Relaxed structures: I-42d CuAlSe2(110) on P4/nmm SnO(001)

2 cells of CuAlSe2(110) on 6 of SnO(001), with [1-10] along [100]; the film is strained by +3.4% and −3.7% in the plane and −0.5% along its normal. The learned potential PET-MAD placed the film on the substrate, for up to three pairs of terminations. DFT then relaxed up to 6 Å on each side of the interface, with the rest of the substrate held and the rest of the film rigid, and the same atoms of each slab alone.

The strained slab of I-42d CuAlSe2(110) alone (24 Al, 24 Cu and 48 Se atoms), relaxed in r2SCAN+rVV10:
96
Lattice="7.5945 0 0 0 11.3917 0 0 0 35.84" pbc="T T F"
Se 3.853 2.862 6.739
Se 0.056 8.558 6.739
Se 0.046 2.813 7.159
Se 3.843 8.509 7.159
Al 2.083 3.801 7.835
Cu 5.62 3.912 7.792
Al 5.88 9.497 7.835
Cu 1.822 9.607 7.792
Cu 3.74 1.854 8.88
Cu 7.537 7.549 8.879
Se 5.593 0.115 9.072
Al 7.568 1.453 9.095
Se 1.796 5.811 9.072
Al 3.771 7.149 9.095
Se 1.964 0.111 9.154
Se 5.761 5.806 9.154
Al 5.741 4.34 11.05
Cu 1.893 4.361 10.985
Al 1.943 10.035 11.05
Cu 5.691 10.056 10.985
Se 0.019 2.857 11.07
Se 3.817 2.901 11.066
Se 0.02 8.597 11.066
Se 3.816 8.553 11.07
Se 1.909 0.014 13.012
Se 5.71 0.018 13.029
Cu 0.014 1.483 13.015
Al 3.809 1.465 13.019
Se 1.913 5.713 13.029
Se 5.706 5.71 13.012
Al 0.012 7.161 13.019
Cu 3.811 7.179 13.015
Se 0.011 2.861 14.987
Se 3.813 2.866 14.972
Al 1.91 4.312 14.981
Cu 5.711 4.333 14.981
Se 0.016 8.562 14.972
Se 3.808 8.557 14.987
Cu 1.914 10.029 14.981
Al 5.708 10.008 14.981
Se 1.913 0.018 16.949
Se 5.706 0.014 16.933
Al 0.012 1.465 16.94
Cu 3.811 1.483 16.935
Se 1.909 5.71 16.933
Se 5.71 5.713 16.949
Cu 0.014 7.179 16.935
Al 3.809 7.161 16.94
Se 0.016 2.866 18.893
Se 3.808 2.861 18.908
Cu 1.914 4.333 18.901
Al 5.708 4.312 18.901
Se 0.011 8.557 18.908
Se 3.813 8.562 18.893
Al 1.91 10.008 18.901
Cu 5.711 10.029 18.901
Se 1.909 0.014 20.854
Se 5.71 0.018 20.87
Cu 0.014 1.483 20.856
Al 3.809 1.465 20.861
Se 1.913 5.713 20.87
Se 5.706 5.71 20.854
Al 0.012 7.161 20.861
Cu 3.811 7.179 20.856
Se 0.011 2.861 22.829
Se 3.813 2.866 22.814
Al 1.91 4.312 22.822
Cu 5.711 4.333 22.822
Se 0.016 8.562 22.814
Se 3.808 8.557 22.829
Cu 1.914 10.029 22.822
Al 5.708 10.008 22.822
Se 1.917 0.013 24.765
Se 5.718 0.057 24.766
Al 0.047 1.491 24.787
Se 5.714 5.708 24.765
Se 1.92 5.753 24.766
Al 3.845 7.187 24.787
Cu 3.797 1.51 24.856
Cu -0.001 7.206 24.856
Se 0.066 2.962 26.67
Al 5.667 4.292 26.73
Se 3.863 8.658 26.67
Al 1.87 9.987 26.73
Se 3.695 2.96 26.764
Se 7.493 8.656 26.764
Cu 1.837 4.714 26.951
Cu 5.634 10.41 26.951
Al 3.967 0.962 28.01
Cu 7.521 1.069 28.024
Al 0.17 6.658 28.01
Cu 3.723 6.765 28.024
Se 5.739 5.651 28.66
Se 1.942 11.347 28.66
Se 5.751 0.033 29.085
Se 1.954 5.729 29.085
